Relaxed structures: P21/m Zn3Mo2O9(001) on Fm-3m SrCl2(110)

2 cells of Zn3Mo2O9(001) on 3 of SrCl2(110), with [010] along [001]; the film is strained by −1.8% and −4.4% in the plane and +3.1% along its normal. The learned potential PET-MAD placed the film on the substrate, for up to three pairs of terminations. DFT then relaxed up to 6 Å on each side of the interface, with the rest of the substrate held and the rest of the film rigid, and the same atoms of each slab alone.

The interface (48 Cl, 24 Mo, 108 O, 24 Sr and 36 Zn atoms), relaxed in r2SCAN+rVV10:
240
Lattice="0 6.9622 0 -14.769 0 0 0 0 56" pbc="T T F"
Cl -9.848 1.791 6.979
Cl -4.925 1.791 6.979
Cl -0.002 1.791 6.979
Cl -9.848 5.178 6.984
Cl -4.925 5.178 6.984
Cl -0.003 5.178 6.984
Sr -12.312 3.483 7.293
Sr -7.389 3.483 7.293
Sr -2.466 3.483 7.293
Sr -9.845 0.003 9.403
Sr -4.922 0.003 9.403
Sr 0.001 0.003 9.403
Cl -12.307 1.719 9.557
Cl -7.384 1.719 9.557
Cl -2.461 1.719 9.557
Cl -12.306 5.247 9.56
Cl -7.383 5.247 9.56
Cl -2.46 5.247 9.56
Cl -9.846 1.74 11.983
Cl -4.923 1.74 11.983
Cl 0 1.74 11.983
Sr -12.307 3.481 11.983
Sr -7.384 3.481 11.983
Sr -2.461 3.481 11.983
Cl -9.846 5.222 11.983
Cl -4.923 5.222 11.983
Cl 0 5.222 11.983
Sr -9.846 0 14.445
Sr -4.923 0 14.445
Sr 0 0 14.445
Cl -12.307 1.74 14.445
Cl -7.384 1.74 14.445
Cl -2.461 1.74 14.445
Cl -12.307 5.222 14.445
Cl -7.384 5.222 14.445
Cl -2.461 5.222 14.445
Cl -9.846 1.74 16.906
Cl -4.923 1.74 16.906
Cl 0 1.74 16.906
Sr -12.307 3.481 16.906
Sr -7.384 3.481 16.906
Sr -2.461 3.481 16.906
Cl -9.846 5.222 16.906
Cl -4.923 5.222 16.906
Cl 0 5.222 16.906
Sr -9.846 0 19.368
Sr -4.923 0 19.368
Sr 0 0 19.368
Cl -12.307 1.74 19.368
Cl -7.384 1.74 19.368
Cl -2.461 1.74 19.368
Cl -12.307 5.222 19.368
Cl -7.384 5.222 19.368
Cl -2.461 5.222 19.368
Cl -0.004 1.855 21.636
Cl -9.879 1.826 21.736
Cl -4.844 2.034 21.686
Sr -12.284 3.466 21.75
Sr -7.417 3.485 21.808
Sr -2.385 3.657 21.911
Cl -14.527 5.321 21.923
Cl -5.249 5.487 21.989
Cl -9.869 5.33 22.147
Cl -2.479 5.593 24.043
Sr -14.765 0.192 24.172
Sr -4.676 0.51 24.171
Cl -7.389 1.812 24.192
Cl -12.534 2.084 24.243
Cl -2.15 2.073 24.295
Sr -9.996 0.517 24.421
Cl -12.09 5.753 25.574
O -8.759 5.914 25.886
O -4.679 2.098 26.046
Cl -5.766 5.686 26.217
O -10.342 1.986 26.434
O -0.266 6.131 26.352
Mo -4.033 2.224 27.635
O -2.248 2.221 27.596
O -2.761 5.702 27.611
Mo -8.459 5.793 27.585
Mo -11.275 2.17 27.888
Zn -11.98 5.72 27.922
Mo -1.036 5.8 27.86
O -12.227 3.675 28.031
O -12.413 0.809 28.119
O -7.815 4.188 28.153
Zn -4.609 5.722 28.157
O -7.689 0.346 28.265
O -10.066 5.853 28.26
O -4.664 3.657 28.475
O -4.595 0.824 28.564
Zn -8.214 2.288 28.633
O -0.395 4.277 28.569
Zn -0.807 2.272 28.764
O -0.625 0.2 28.941
O -10.074 2.18 29.191
O -12.712 5.721 29.825
Zn -6.193 0.517 29.927
Zn -13.471 4.004 29.92
O -5.451 5.728 29.945
Zn -13.515 0.476 29.988
Zn -6.096 3.957 29.995
O -14.221 2.266 30.094
O -6.922 2.272 30.075
O -9.819 5.713 31.215
O -2.444 5.749 31.201
O -12.008 0.824 31.566
O -4.674 0.848 31.611
O -12.018 3.671 31.57
O -4.636 3.675 31.596
Zn -11.725 5.727 31.558
Zn -4.366 5.757 31.588
O -7.41 0.2 31.724
O -0.014 4.324 31.741
O -14.75 0.186 31.789
O -7.386 4.325 31.757
O -2.182 2.231 31.889
Zn -7.641 2.259 31.882
Zn -0.24 2.26 31.887
O -9.552 2.263 32.057
Mo -8.363 5.739 32.183
Mo -0.979 5.739 32.183
Mo -11.271 2.251 32.336
Mo -3.887 2.251 32.336
O -11.806 5.733 33.543
O -4.421 5.733 33.543
O -14.497 2.248 33.731
O -7.113 2.248 33.731
O -8.773 5.734 33.897
O -1.388 5.734 33.897
O -11.472 2.255 34.084
O -4.087 2.255 34.084
Mo -12.002 5.734 35.291
Mo -4.618 5.734 35.291
Mo -7.525 2.245 35.444
Mo -0.14 2.245 35.444
O -13.711 5.7 35.636
O -6.327 5.7 35.636
Zn -8.241 5.726 35.787
Zn -0.857 5.726 35.787
O -8.48 0.818 35.898
O -1.095 0.818 35.898
O -8.489 3.652 35.892
O -1.105 3.652 35.892
Zn -11.568 2.256 36.031
Zn -4.183 2.256 36.031
O -11.271 0.198 36.06
O -3.887 0.198 36.06
O -11.284 4.325 36.08
O -3.899 4.325 36.08
O -13.466 2.291 36.439
O -6.082 2.291 36.439
Zn -9.773 0.514 37.635
Zn -2.388 0.514 37.635
Zn -9.773 3.993 37.639
Zn -2.389 3.993 37.639
O -9.021 5.73 37.579
O -1.637 5.73 37.579
O -10.531 2.256 37.694
O -3.147 2.256 37.694
O -13.468 5.701 38.836
O -6.083 5.701 38.836
O -8.282 0.827 39.212
O -0.897 0.827 39.212
O -8.264 3.662 39.194
O -0.879 3.662 39.194
Zn -7.981 5.73 39.241
Zn -0.597 5.73 39.241
O -11.071 0.203 39.377
O -3.687 0.203 39.377
O -11.058 4.33 39.383
O -3.673 4.33 39.383
Zn -11.309 2.258 39.489
Zn -3.925 2.258 39.489
O -13.223 2.277 39.639
O -5.838 2.277 39.639
Mo -12.024 5.739 39.83
Mo -4.639 5.739 39.83
Mo -7.547 2.251 39.983
Mo -0.163 2.251 39.983
O -8.081 5.733 41.189
O -0.697 5.733 41.189
O -10.773 2.248 41.378
O -3.389 2.248 41.378
O -12.433 5.734 41.543
O -5.049 5.734 41.543
O -7.748 2.255 41.73
O -0.363 2.255 41.73
Mo -8.278 5.734 42.937
Mo -0.894 5.734 42.937
Mo -11.185 2.245 43.09
Mo -3.8 2.245 43.09
O -9.987 5.7 43.283
O -2.603 5.7 43.283
Zn -11.939 5.719 43.37
Zn -4.554 5.719 43.37
O -12.151 0.829 43.52
O -4.766 0.829 43.52
O -12.163 3.652 43.521
O -4.779 3.652 43.521
O -7.545 0.197 43.694
O -0.16 0.197 43.694
Zn -7.805 2.262 43.686
Zn -0.42 2.262 43.686
O -7.521 4.32 43.689
O -0.137 4.32 43.689
O -9.726 2.255 44.072
O -2.341 2.255 44.072
O -12.676 5.73 45.164
O -5.292 5.73 45.164
Zn -13.337 0.541 45.382
Zn -5.952 0.541 45.382
O -14.179 2.251 45.382
O -6.794 2.251 45.382
Zn -13.318 3.953 45.399
Zn -5.933 3.953 45.399
Zn -11.082 5.739 46.24
O -9.213 5.728 46.247
Zn -3.697 5.739 46.24
O -1.828 5.728 46.247
O -11.49 0.759 46.54
O -4.106 0.759 46.54
O -11.489 3.75 46.551
O -4.105 3.75 46.551
Zn -7.597 2.25 47.166
Zn -0.213 2.25 47.166
O -14.4 0.299 47.297
O -7.016 0.299 47.297
O -14.395 4.2 47.3
O -7.011 4.2 47.3
Mo -11.064 2.251 47.478
Mo -3.68 2.251 47.478
Mo -7.971 5.73 47.526
Mo -0.587 5.73 47.526
O -9.335 2.247 47.904
O -1.951 2.247 47.904
O -12.031 2.246 48.865
O -4.647 2.246 48.865
O -8.744 5.73 49.023
O -1.359 5.73 49.023

The strained slab of P21/m Zn3Mo2O9(001) alone (24 Mo, 108 O and 36 Zn atoms), relaxed in r2SCAN+rVV10:
168
Lattice="0 6.9622 0 -14.769 0 0 0 0 35.84" pbc="T T F"
O -10.842 2.253 6.524
O -3.456 2.252 6.526
O -7.553 5.739 6.708
O -0.171 5.737 6.704
O -10.24 5.737 7.667
O -2.857 5.737 7.668
Mo -11.605 2.254 8.025
Mo -4.22 2.253 8.026
Mo -8.511 5.737 8.1
Mo -1.127 5.735 8.098
O -12.566 0.726 8.262
O -5.182 0.725 8.263
O -12.565 3.783 8.261
O -5.18 3.782 8.263
Zn -11.985 5.736 8.387
Zn -4.602 5.735 8.387
O -8.081 0.262 9.041
O -0.695 0.26 9.039
O -8.081 4.248 9.039
O -0.696 4.246 9.036
O -10.355 2.254 9.295
O -2.97 2.252 9.297
Zn -8.49 2.254 9.363
Zn -1.105 2.253 9.361
Zn -13.619 0.477 10.177
Zn -6.235 0.477 10.177
Zn -13.621 4.031 10.172
Zn -6.236 4.031 10.173
O -12.766 5.734 10.181
O -5.382 5.734 10.181
O -14.264 2.255 10.4
O -6.879 2.254 10.401
O -9.829 5.737 11.485
O -2.445 5.737 11.485
O -12.033 0.833 11.876
O -4.648 0.833 11.876
O -12.031 3.668 11.874
O -4.646 3.668 11.874
Zn -11.751 5.731 11.878
Zn -4.366 5.731 11.878
O -7.389 0.183 12.043
O -0.005 0.183 12.043
O -7.39 4.329 12.042
O -0.006 4.329 12.042
Zn -7.612 2.257 12.201
Zn -0.227 2.257 12.201
O -2.172 2.25 12.258
O -9.556 2.25 12.258
Mo -8.371 5.738 12.473
Mo -0.986 5.738 12.473
Mo -11.279 2.25 12.625
Mo -3.894 2.25 12.625
O -11.813 5.732 13.832
O -4.428 5.732 13.832
O -14.505 2.247 14.021
O -7.12 2.247 14.021
O -8.78 5.733 14.186
O -1.396 5.733 14.186
O -11.479 2.253 14.373
O -4.095 2.253 14.373
Mo -12.01 5.733 15.58
Mo -4.625 5.733 15.58
Mo -7.532 2.244 15.733
Mo -0.148 2.244 15.733
O -13.719 5.699 15.926
O -6.334 5.699 15.926
Zn -8.249 5.725 16.076
Zn -0.864 5.725 16.076
O -8.487 0.817 16.187
O -1.103 0.817 16.187
O -8.497 3.651 16.181
O -1.112 3.651 16.181
O -11.279 0.197 16.349
O -3.894 0.197 16.349
Zn -11.575 2.254 16.321
Zn -4.191 2.254 16.321
O -11.291 4.324 16.369
O -3.907 4.324 16.369
O -13.474 2.29 16.728
O -6.09 2.29 16.728
Zn -9.78 0.513 17.924
Zn -2.396 0.513 17.924
Zn -9.78 3.992 17.928
Zn -2.396 3.992 17.928
O -9.029 5.729 17.868
O -1.644 5.729 17.868
O -10.539 2.255 17.983
O -3.154 2.255 17.983
O -13.475 5.7 19.125
O -6.091 5.7 19.125
O -8.289 0.826 19.502
O -0.905 0.826 19.502
O -8.271 3.661 19.483
O -0.887 3.661 19.483
Zn -7.989 5.729 19.53
Zn -0.604 5.729 19.53
O -11.079 0.202 19.666
O -3.694 0.202 19.666
O -11.066 4.329 19.672
O -3.681 4.329 19.672
Zn -11.317 2.257 19.778
Zn -3.932 2.257 19.778
O -13.23 2.276 19.929
O -5.846 2.276 19.929
Mo -12.031 5.738 20.119
Mo -4.647 5.738 20.119
Mo -7.555 2.25 20.272
Mo -0.17 2.25 20.272
O -8.089 5.732 21.479
O -0.704 5.732 21.479
O -10.781 2.247 21.667
O -3.396 2.247 21.667
O -12.441 5.733 21.832
O -5.056 5.733 21.832
O -7.755 2.253 22.02
O -0.371 2.253 22.02
Mo -8.286 5.733 23.227
Mo -0.901 5.733 23.227
Mo -11.193 2.244 23.38
Mo -3.808 2.244 23.38
O -9.995 5.699 23.572
O -2.61 5.699 23.572
Zn -11.946 5.718 23.659
Zn -4.562 5.718 23.659
O -12.158 0.828 23.809
O -4.774 0.828 23.809
O -12.171 3.651 23.81
O -4.786 3.651 23.81
O -7.552 0.196 23.984
O -0.168 0.196 23.984
Zn -7.812 2.261 23.975
Zn -0.428 2.261 23.975
O -7.528 4.319 23.979
O -0.144 4.319 23.979
O -9.733 2.254 24.361
O -2.349 2.254 24.361
O -12.684 5.729 25.453
O -5.299 5.729 25.453
Zn -13.344 0.54 25.672
Zn -5.96 0.54 25.672
O -14.186 2.25 25.671
O -6.802 2.25 25.671
Zn -13.325 3.951 25.689
Zn -5.941 3.951 25.689
Zn -11.089 5.738 26.529
O -9.22 5.727 26.536
Zn -3.704 5.738 26.529
O -1.836 5.727 26.536
O -11.498 0.758 26.829
O -4.113 0.758 26.829
O -11.497 3.749 26.841
O -4.112 3.749 26.841
Zn -7.605 2.248 27.456
Zn -0.22 2.248 27.456
O -14.408 0.298 27.587
O -7.023 0.298 27.587
O -14.403 4.199 27.59
O -7.018 4.199 27.59
Mo -11.072 2.249 27.768
Mo -3.687 2.249 27.768
Mo -7.978 5.729 27.815
Mo -0.594 5.729 27.815
O -9.343 2.246 28.194
O -1.958 2.246 28.194
O -12.039 2.245 29.155
O -4.654 2.245 29.155
O -8.751 5.729 29.312
O -1.367 5.729 29.312

The interface (48 Cl, 24 Mo, 108 O, 24 Sr and 36 Zn atoms), relaxed in r2SCAN+rVV10:
240
Lattice="0 6.9622 0 -14.769 0 0 0 0 56" pbc="T T F"
Cl -9.848 1.791 7.489
Cl -4.925 1.791 7.489
Cl -0.002 1.791 7.489
Cl -9.848 5.178 7.494
Cl -4.925 5.178 7.494
Cl -0.003 5.178 7.494
Sr -12.312 3.483 7.803
Sr -7.389 3.483 7.803
Sr -2.466 3.483 7.803
Sr -9.845 0.003 9.913
Sr -4.922 0.003 9.913
Sr 0.001 0.003 9.913
Cl -12.307 1.719 10.067
Cl -7.384 1.719 10.067
Cl -2.461 1.719 10.067
Cl -12.306 5.247 10.07
Cl -7.383 5.247 10.07
Cl -2.46 5.247 10.07
Cl -9.846 1.74 12.493
Cl -4.923 1.74 12.493
Cl 0 1.74 12.493
Sr -12.307 3.481 12.493
Sr -7.384 3.481 12.493
Sr -2.461 3.481 12.493
Cl -9.846 5.222 12.493
Cl -4.923 5.222 12.493
Cl 0 5.222 12.493
Sr -9.846 0 14.955
Sr -4.923 0 14.955
Sr 0 0 14.955
Cl -12.307 1.74 14.955
Cl -7.384 1.74 14.955
Cl -2.461 1.74 14.955
Cl -12.307 5.222 14.955
Cl -7.384 5.222 14.955
Cl -2.461 5.222 14.955
Cl -9.846 1.74 17.416
Cl -4.923 1.74 17.416
Cl 0 1.74 17.416
Sr -12.307 3.481 17.416
Sr -7.384 3.481 17.416
Sr -2.461 3.481 17.416
Cl -9.846 5.222 17.416
Cl -4.923 5.222 17.416
Cl 0 5.222 17.416
Sr -9.846 0 19.878
Sr -4.923 0 19.878
Sr 0 0 19.878
Cl -12.307 1.74 19.878
Cl -7.384 1.74 19.878
Cl -2.461 1.74 19.878
Cl -12.307 5.222 19.878
Cl -7.384 5.222 19.878
Cl -2.461 5.222 19.878
Cl -14.691 5.127 22.101
Cl -9.771 1.671 22.306
Sr -12.345 3.427 22.279
Sr -2.412 3.51 22.28
Cl -4.954 5.195 22.294
Cl -0.116 1.676 22.358
Sr -7.412 3.473 22.434
Cl -4.956 1.752 22.495
Cl -9.863 5.164 22.575
Cl -2.185 5.425 24.384
Cl -12.306 1.658 24.542
Sr -4.583 6.894 24.741
Cl -12.895 5.037 24.842
Sr -0.009 0.205 24.921
Sr -10.082 6.92 24.928
Cl -2.403 1.993 25.137
Cl -6.974 5.238 25.078
Cl -7.968 1.922 25.209
O -10.776 5.288 26.814
O -3.887 5.365 26.805
O -5.612 0.391 27.004
O -13.258 0.191 27.151
Zn -12.741 5.071 27.19
Zn -5.873 5.204 27.206
O -1.393 6.873 27.163
O -10.672 1.496 27.261
O -13.108 3.094 27.34
O -5.713 3.223 27.309
Zn -8.71 1.874 27.433
O -1.391 3.944 27.39
O -8.445 6.715 27.355
Zn -1.644 1.962 27.531
O -8.45 3.849 27.74
Mo -2.329 5.415 27.663
Mo -12.366 1.583 27.839
Mo -9.377 5.329 27.922
Mo -5.157 1.749 28.073
O -3.413 1.8 28.271
O -12.877 5.259 29.126
O -5.938 5.401 29.135
O -0.796 1.771 29.317
O -8.544 1.647 29.365
O -2.718 5.48 29.369
O -12.373 1.561 29.6
O -9.96 5.504 29.564
O -5.805 1.592 29.691
Mo -13.291 5.237 30.829
Mo -5.923 5.265 30.884
Mo -1.396 1.81 30.974
O -0.263 5.239 30.986
Mo -8.858 1.79 31.074
O -2.381 3.241 31.349
Zn -2.176 5.297 31.295
O -2.377 0.396 31.436
O -9.831 3.232 31.427
O -7.582 5.196 31.408
Zn -9.493 5.279 31.416
Zn -12.833 1.742 31.547
O -5.089 3.809 31.469
O -9.792 0.386 31.599
Zn -5.484 1.768 31.609
O -12.611 3.793 31.6
O -12.621 6.643 31.685
O -5.136 6.657 31.657
O -14.758 1.822 32.011
O -7.373 1.822 32.011
Zn -11.064 0.046 33.207
Zn -3.679 0.046 33.207
Zn -11.064 3.524 33.211
Zn -3.68 3.524 33.211
O -10.312 5.262 33.151
O -2.928 5.262 33.151
O -11.822 1.787 33.265
O -4.438 1.787 33.265
O -14.759 5.233 34.407
O -7.374 5.233 34.407
O -9.573 0.359 34.784
O -2.188 0.359 34.784
O -9.555 3.194 34.766
O -2.17 3.194 34.766
Zn -9.273 5.262 34.812
Zn -1.888 5.262 34.812
O -12.362 6.696 34.948
O -4.978 6.696 34.948
O -12.349 3.861 34.955
O -4.965 3.861 34.955
Zn -12.6 1.789 35.06
Zn -5.216 1.789 35.06
O -14.514 1.808 35.211
O -7.129 1.808 35.211
Mo -13.315 5.27 35.401
Mo -5.93 5.27 35.401
Mo -8.838 1.783 35.554
Mo -1.454 1.783 35.554
O -9.373 5.264 36.761
O -1.988 5.264 36.761
O -12.064 1.78 36.95
O -4.68 1.78 36.95
O -13.724 5.265 37.115
O -6.34 5.265 37.115
O -9.039 1.786 37.302
O -1.654 1.786 37.302
Mo -9.569 5.265 38.509
Mo -2.185 5.265 38.509
Mo -12.476 1.776 38.662
Mo -5.092 1.776 38.662
O -11.278 5.232 38.855
O -3.894 5.232 38.855
Zn -13.193 5.257 39.005
Zn -5.808 5.257 39.005
O -13.431 0.35 39.116
O -6.047 0.35 39.116
O -13.441 3.184 39.11
O -6.056 3.184 39.11
Zn -9.135 1.787 39.25
Zn -1.75 1.787 39.25
O -8.851 3.857 39.298
O -1.466 3.857 39.298
O -8.838 6.691 39.278
O -1.454 6.691 39.278
O -11.033 1.822 39.657
O -3.649 1.822 39.657
O -13.973 5.262 40.797
O -6.588 5.262 40.797
Zn -14.724 0.046 40.853
Zn -7.34 0.046 40.853
O -8.098 1.787 40.912
O -0.714 1.787 40.912
Zn -14.725 3.524 40.857
Zn -7.34 3.524 40.857
O -11.035 5.233 42.054
O -3.65 5.233 42.054
O -13.233 0.359 42.43
O -5.849 0.359 42.43
O -13.215 3.194 42.412
O -5.831 3.194 42.412
Zn -12.933 5.262 42.459
Zn -5.548 5.262 42.459
O -8.625 3.861 42.601
O -1.24 3.861 42.601
O -8.638 6.696 42.595
O -1.254 6.696 42.595
Zn -8.876 1.789 42.707
Zn -1.492 1.789 42.707
O -10.79 1.808 42.857
O -3.405 1.808 42.857
Mo -9.591 5.27 43.048
Mo -2.206 5.27 43.048
Mo -12.499 1.783 43.201
Mo -5.114 1.783 43.201
O -13.133 5.254 44.395
O -5.748 5.254 44.395
O -8.246 1.792 44.563
O -0.861 1.792 44.563
O -10.034 5.275 44.747
O -2.65 5.275 44.747
O -12.681 1.795 44.942
O -5.297 1.795 44.942
Mo -13.28 5.268 46.141
Mo -5.896 5.268 46.141
Mo -8.707 1.788 46.258
Mo -1.323 1.788 46.258
O -7.587 5.275 46.56
O -0.202 5.275 46.56
O -9.676 0.363 46.673
O -2.292 0.363 46.673
O -9.679 3.211 46.673
O -2.294 3.211 46.673
Zn -9.513 5.267 46.652
Zn -2.129 5.267 46.652
Zn -12.752 1.789 46.915
Zn -5.367 1.789 46.915
O -12.535 3.847 46.893
O -5.15 3.847 46.893
O -12.527 6.695 46.875
O -5.143 6.695 46.875
O -14.664 1.791 47.269
O -7.28 1.791 47.269
Zn -10.998 0.049 48.369
Zn -3.613 0.049 48.369
Zn -11.001 3.528 48.371
Zn -3.616 3.528 48.371
O -10.38 5.269 48.414
O -2.996 5.269 48.414
O -11.604 1.786 48.51
O -4.22 1.786 48.51

The strained slab of P21/m Zn3Mo2O9(001) alone (24 Mo, 108 O and 36 Zn atoms), relaxed in r2SCAN+rVV10:
168
Lattice="0 6.9622 0 -14.769 0 0 0 0 35.84" pbc="T T F"
O -11.228 5.052 7.064
O -3.846 5.485 7.06
O -6.019 0.564 7.436
O -13.408 3.013 7.441
O -1.355 4.044 7.41
O -8.74 6.499 7.394
O -13.386 0.032 7.477
O -1.494 0.078 7.456
O -8.875 3.5 7.465
O -6 3.543 7.471
Zn -13.086 4.984 7.619
Zn -5.703 5.554 7.617
O -10.962 1.502 7.666
O -3.575 2.078 7.667
Zn -9.03 1.493 7.775
Zn -1.644 2.085 7.777
Mo -9.666 5.037 7.876
Mo -2.287 5.508 7.876
Mo -12.663 1.526 8.11
Mo -5.277 2.051 8.107
O -13.182 5.139 9.528
O -5.832 5.397 9.523
O -8.361 1.654 9.585
O -0.975 1.898 9.583
O -9.955 5.14 9.61
O -2.586 5.423 9.61
O -12.727 1.593 9.87
O -5.346 1.984 9.867
Mo -8.826 1.748 11.28
Mo -1.442 1.834 11.28
Mo -13.38 5.205 11.26
Mo -5.999 5.333 11.259
Zn -9.618 5.236 11.547
Zn -2.238 5.298 11.545
O -9.819 3.17 11.644
O -0.316 5.206 11.616
O -7.697 5.325 11.643
O -9.823 0.344 11.703
O -2.411 0.403 11.675
O -2.459 3.23 11.673
Zn -12.848 1.732 11.829
Zn -5.462 1.848 11.827
O -5.208 6.76 11.949
O -12.594 3.783 11.96
O -5.208 3.906 11.955
O -12.603 6.637 11.964
O -14.757 1.818 12.261
O -7.373 1.818 12.261
O -10.312 5.258 13.401
O -2.928 5.258 13.401
Zn -11.064 0.042 13.457
Zn -3.679 0.042 13.457
O -11.822 1.784 13.516
O -4.438 1.784 13.516
Zn -11.064 3.52 13.461
Zn -3.679 3.52 13.461
O -14.759 5.229 14.658
O -7.374 5.229 14.658
O -9.573 0.355 15.034
O -2.188 0.355 15.034
O -9.555 3.19 15.016
O -2.17 3.19 15.016
Zn -9.272 5.258 15.063
Zn -1.888 5.258 15.063
O -12.349 3.858 15.205
O -4.964 3.858 15.205
O -12.362 6.693 15.199
O -4.978 6.693 15.199
Zn -12.6 1.785 15.311
Zn -5.216 1.785 15.311
O -14.514 1.805 15.461
O -7.129 1.805 15.461
Mo -13.315 5.266 15.652
Mo -5.93 5.266 15.652
Mo -8.838 1.779 15.805
Mo -1.454 1.779 15.805
O -9.372 5.261 17.012
O -1.988 5.261 17.012
O -12.064 1.776 17.2
O -4.68 1.776 17.2
O -13.724 5.262 17.365
O -6.34 5.262 17.365
O -9.039 1.782 17.552
O -1.654 1.782 17.552
Mo -9.569 5.262 18.76
Mo -2.185 5.262 18.76
Mo -12.476 1.772 18.912
Mo -5.091 1.772 18.912
O -11.278 5.228 19.105
O -3.893 5.228 19.105
Zn -13.193 5.254 19.255
Zn -5.808 5.254 19.255
O -13.431 0.346 19.366
O -6.046 0.346 19.366
O -13.44 3.18 19.361
O -6.056 3.18 19.361
Zn -9.134 1.783 19.5
Zn -1.75 1.783 19.5
O -8.851 3.853 19.549
O -1.466 3.853 19.549
O -8.838 6.688 19.528
O -1.453 6.688 19.528
O -11.033 1.818 19.908
O -3.649 1.818 19.908
O -13.973 5.258 21.047
O -6.588 5.258 21.047
Zn -14.724 0.042 21.104
Zn -7.34 0.042 21.104
Zn -14.724 3.52 21.108
Zn -7.34 3.52 21.108
O -8.098 1.784 21.162
O -0.714 1.784 21.162
O -11.035 5.229 22.304
O -3.65 5.229 22.304
O -13.233 0.355 22.681
O -5.849 0.355 22.681
O -13.215 3.19 22.662
O -5.831 3.19 22.662
Zn -12.933 5.258 22.709
Zn -5.548 5.258 22.709
O -8.638 6.693 22.845
O -1.253 6.693 22.845
O -8.625 3.858 22.852
O -1.24 3.858 22.852
Zn -8.876 1.785 22.957
Zn -1.492 1.785 22.957
O -10.79 1.805 23.108
O -3.405 1.805 23.108
Mo -9.591 5.266 23.298
Mo -2.206 5.266 23.298
Mo -12.498 1.779 23.451
Mo -5.114 1.779 23.451
O -13.132 5.25 24.646
O -5.748 5.25 24.646
O -8.245 1.788 24.814
O -0.861 1.788 24.814
O -10.034 5.272 24.997
O -2.65 5.272 24.997
O -12.681 1.791 25.192
O -5.297 1.791 25.192
Mo -13.28 5.264 26.392
Mo -5.895 5.264 26.392
Mo -8.707 1.784 26.509
Mo -1.323 1.784 26.509
O -7.586 5.271 26.811
O -0.202 5.271 26.811
O -9.676 0.359 26.923
O -2.291 0.359 26.923
O -9.679 3.207 26.923
O -2.294 3.207 26.923
Zn -9.513 5.264 26.902
Zn -2.128 5.264 26.902
O -12.534 3.843 27.144
O -5.15 3.843 27.144
O -12.527 6.692 27.125
O -5.142 6.692 27.125
Zn -12.751 1.786 27.165
Zn -5.367 1.786 27.165
O -14.664 1.788 27.519
O -7.279 1.788 27.519
Zn -10.998 0.045 28.62
Zn -3.613 0.045 28.62
Zn -11.001 3.524 28.621
Zn -3.616 3.524 28.621
O -10.38 5.265 28.665
O -2.996 5.265 28.665
O -11.604 1.783 28.76
O -4.22 1.783 28.76
